Relaxed structures: P63/mmc Mg(10-10) on Pm-3n Nb3Te(100)

5 cells of Mg(10-10) on 3 of Nb3Te(100), with [0001] along [010]; the film is strained by +0.3% and +0.3% in the plane and −0.1% along its normal. The learned potential PET-MAD placed the film on the substrate, for up to three pairs of terminations. DFT then relaxed up to 6 Å on each side of the interface, with the rest of the substrate held and the rest of the film rigid, and the same atoms of each slab alone.

The interface (Mg50Nb45Te15), relaxed in r2SCAN+rVV10:
110
Lattice="5.2535 0 0 0 15.7606 0 0 0 38.4" pbc="T T F"
Te 2.629 2.62 6.629
Te 2.629 7.873 6.629
Te 2.629 13.127 6.629
Nb 1.25 5.246 7.006
Nb 4.002 5.251 7.009
Nb 1.25 10.499 7.006
Nb 4.002 10.504 7.009
Nb 1.25 15.753 7.006
Nb 4.002 15.758 7.009
Nb 0.003 2.622 8.001
Nb 0.003 7.875 8.001
Nb 0.003 13.129 8.001
Nb 2.627 1.316 9.389
Nb 2.627 3.936 9.386
Nb 2.627 6.57 9.389
Nb 2.627 9.189 9.386
Nb 2.627 11.824 9.389
Nb 2.627 14.443 9.386
Te 0.001 0 9.516
Te 0.001 5.253 9.516
Te 0.001 10.507 9.516
Nb 0 2.625 10.699
Nb 0 7.879 10.699
Nb 0 13.132 10.699
Nb 1.313 0 12.045
Nb 3.94 0 12.045
Te 2.627 2.627 12.045
Nb 1.313 5.253 12.045
Nb 3.94 5.253 12.045
Te 2.627 7.88 12.045
Nb 1.313 10.507 12.045
Nb 3.94 10.507 12.045
Te 2.627 13.134 12.045
Nb 0 2.636 13.343
Nb 0 7.869 13.345
Nb 0 13.131 13.317
Te 0 0.015 14.655
Nb 2.627 1.319 14.671
Nb 2.627 3.936 14.701
Te 0 5.252 14.692
Nb 2.627 6.566 14.702
Nb 2.627 9.183 14.677
Te 0 10.484 14.662
Nb 2.627 11.818 14.657
Nb 2.627 14.442 14.652
Nb 0 13.127 15.909
Nb 0 2.626 15.988
Nb 0 7.874 15.994
Te 2.628 2.588 17.327
Nb 1.287 5.246 17.336
Nb 3.968 5.246 17.337
Te 2.627 7.906 17.332
Nb 1.267 10.539 17.296
Nb 3.986 10.54 17.296
Te 2.626 13.135 17.288
Nb 1.265 15.723 17.279
Nb 3.988 15.722 17.278
Nb 5.252 13.135 18.376
Nb 0.001 2.488 18.541
Nb 0 7.984 18.552
Mg 2.631 0.78 19.935
Mg 2.628 9.633 19.945
Mg 2.629 3.744 19.996
Mg 2.629 6.686 19.992
Mg 0.002 5.221 20.197
Mg 2.626 13.044 20.15
Mg 0.001 11.053 20.418
Mg 0.004 15.103 20.503
Mg 0.007 2.337 21.32
Mg 0.005 8.097 21.328
Mg 2.636 14.711 22.74
Mg 2.635 5.189 22.754
Mg 2.636 11.42 22.752
Mg 2.635 2.063 22.898
Mg 2.634 8.31 22.907
Mg 0.01 13.069 23.404
Mg 0.009 0.441 23.717
Mg 0.009 9.942 23.728
Mg 0.008 3.664 23.876
Mg 0.008 6.715 23.863
Mg 2.635 0.459 25.602
Mg 2.635 3.611 25.602
Mg 2.635 6.763 25.602
Mg 2.635 9.915 25.602
Mg 2.635 13.067 25.602
Mg 0.008 2.035 26.508
Mg 0.008 5.187 26.508
Mg 0.008 8.339 26.508
Mg 0.008 11.491 26.508
Mg 0.008 14.643 26.508
Mg 2.638 2.035 28.362
Mg 2.638 5.187 28.362
Mg 2.638 8.339 28.362
Mg 2.638 11.491 28.362
Mg 2.638 14.643 28.362
Mg 0.011 0.458 29.204
Mg 0.011 3.611 29.204
Mg 0.011 6.763 29.204
Mg 0.011 9.915 29.204
Mg 0.011 13.067 29.204
Mg 2.64 0.456 31.137
Mg 2.64 3.608 31.137
Mg 2.64 6.76 31.137
Mg 2.64 9.912 31.137
Mg 2.64 13.064 31.137
Mg 0.014 2.033 31.886
Mg 0.014 5.185 31.886
Mg 0.014 8.337 31.886
Mg 0.014 11.489 31.886
Mg 0.014 14.641 31.886

The strained slab of P63/mmc Mg(10-10) alone (Mg50), relaxed in r2SCAN+rVV10:
50
Lattice="5.2535 0 0 0 15.7606 0 0 0 25.6" pbc="T T F"
Mg 2.655 0.438 6.973
Mg 2.648 3.591 6.972
Mg 2.649 6.745 6.98
Mg 2.652 9.897 6.973
Mg 2.655 13.047 6.974
Mg 0.02 2.012 7.711
Mg 0.021 5.166 7.714
Mg 0.022 8.32 7.713
Mg 0.024 11.47 7.713
Mg 0.025 14.622 7.714
Mg 2.637 2.014 9.653
Mg 2.646 5.165 9.655
Mg 2.642 8.316 9.654
Mg 2.639 11.47 9.653
Mg 2.636 14.622 9.654
Mg 0.007 0.44 10.487
Mg 0.012 3.592 10.488
Mg 0.013 6.743 10.486
Mg 0.012 9.896 10.488
Mg 0.009 13.047 10.488
Mg 2.632 0.437 12.344
Mg 2.632 3.589 12.344
Mg 2.632 6.741 12.344
Mg 2.632 9.893 12.344
Mg 2.632 13.045 12.344
Mg 0.005 2.013 13.25
Mg 0.005 5.165 13.25
Mg 0.005 8.317 13.25
Mg 0.005 11.469 13.25
Mg 0.005 14.621 13.25
Mg 2.636 2.013 15.104
Mg 2.636 5.165 15.104
Mg 2.636 8.317 15.104
Mg 2.636 11.47 15.104
Mg 2.636 14.622 15.104
Mg 0.009 0.437 15.946
Mg 0.009 3.589 15.946
Mg 0.009 6.741 15.946
Mg 0.009 9.893 15.946
Mg 0.009 13.045 15.946
Mg 2.638 0.434 17.88
Mg 2.638 3.586 17.88
Mg 2.638 6.738 17.88
Mg 2.638 9.89 17.88
Mg 2.638 13.042 17.88
Mg 0.011 2.011 18.628
Mg 0.011 5.163 18.628
Mg 0.011 8.315 18.628
Mg 0.011 11.467 18.628
Mg 0.011 14.619 18.628

The interface (Mg50Nb45Te15), relaxed in r2SCAN+rVV10:
110
Lattice="5.2535 0 0 0 15.7606 0 0 0 38.4" pbc="T T F"
Nb 5.236 2.623 6.513
Nb 5.236 7.877 6.513
Nb 5.236 13.13 6.513
Te 5.25 5.251 7.483
Te 5.25 10.505 7.483
Te 5.25 15.758 7.483
Nb 2.625 1.359 7.76
Nb 2.625 3.896 7.751
Nb 2.625 6.613 7.76
Nb 2.625 9.15 7.751
Nb 2.625 11.866 7.76
Nb 2.625 14.403 7.751
Nb 5.253 2.626 8.966
Nb 5.253 7.88 8.966
Nb 5.253 13.133 8.966
Nb 1.303 0 10.254
Nb 3.949 0.001 10.253
Te 2.627 2.628 10.339
Nb 1.303 5.253 10.254
Nb 3.949 5.255 10.253
Te 2.627 7.882 10.339
Nb 1.303 10.507 10.254
Nb 3.949 10.508 10.253
Te 2.627 13.135 10.339
Nb 0 2.627 11.605
Nb 0 7.88 11.605
Nb 0 13.134 11.605
Te 0 0 12.918
Nb 2.627 1.313 12.918
Nb 2.627 3.94 12.918
Te 0 5.253 12.918
Nb 2.627 6.567 12.918
Nb 2.627 9.194 12.918
Te 0 10.507 12.918
Nb 2.627 11.82 12.918
Nb 2.627 14.447 12.918
Nb 5.248 2.626 14.287
Nb 5.248 7.881 14.286
Nb 0.018 13.134 14.281
Nb 1.327 0 15.499
Nb 3.958 0.004 15.528
Te 2.619 2.626 15.519
Nb 1.292 5.254 15.51
Nb 3.915 5.253 15.497
Te 2.62 7.881 15.518
Nb 1.328 10.508 15.498
Nb 3.959 10.504 15.529
Te 2.652 13.134 15.503
Nb 5.24 2.614 16.976
Nb 5.242 7.895 16.973
Nb 0.035 13.134 16.962
Te 5.159 5.256 18.034
Nb 2.677 1.334 18.116
Nb 2.502 3.919 18.114
Nb 2.503 6.59 18.113
Nb 2.682 9.174 18.113
Te 0.094 10.524 18.08
Nb 2.687 11.84 18.081
Nb 2.681 14.428 18.082
Te 0.088 15.744 18.08
Mg 4.684 3.324 20.106
Mg 4.689 7.212 20.096
Mg 4.582 13.147 20.139
Mg 4.319 0.428 20.654
Mg 4.312 10.11 20.655
Mg 2.172 5.264 20.947
Mg 1.994 2.213 21.017
Mg 1.997 8.317 21.019
Mg 1.857 11.597 21.044
Mg 1.859 14.71 21.045
Mg 4.84 5.27 22.775
Mg 4.827 2.156 23
Mg 4.827 8.382 22.997
Mg 4.8 11.633 23.055
Mg 4.8 14.665 23.054
Mg 2.219 0.56 23.786
Mg 2.217 3.724 23.813
Mg 2.216 6.813 23.814
Mg 2.219 9.978 23.784
Mg 2.195 13.15 23.849
Mg 4.849 0.541 25.696
Mg 4.849 3.693 25.696
Mg 4.849 6.846 25.696
Mg 4.849 9.998 25.696
Mg 4.849 13.15 25.696
Mg 2.223 2.117 26.602
Mg 2.223 5.269 26.602
Mg 2.223 8.422 26.602
Mg 2.223 11.574 26.602
Mg 2.223 14.726 26.602
Mg 4.853 2.118 28.456
Mg 4.853 5.27 28.456
Mg 4.853 8.422 28.456
Mg 4.853 11.574 28.456
Mg 4.853 14.726 28.456
Mg 2.226 0.541 29.298
Mg 2.226 3.693 29.298
Mg 2.226 6.845 29.298
Mg 2.226 9.997 29.298
Mg 2.226 13.149 29.298
Mg 4.855 0.538 31.231
Mg 4.855 3.69 31.231
Mg 4.855 6.843 31.231
Mg 4.855 9.995 31.231
Mg 4.855 13.147 31.231
Mg 2.229 2.115 31.98
Mg 2.229 5.267 31.98
Mg 2.229 8.419 31.98
Mg 2.229 11.572 31.98
Mg 2.229 14.724 31.98
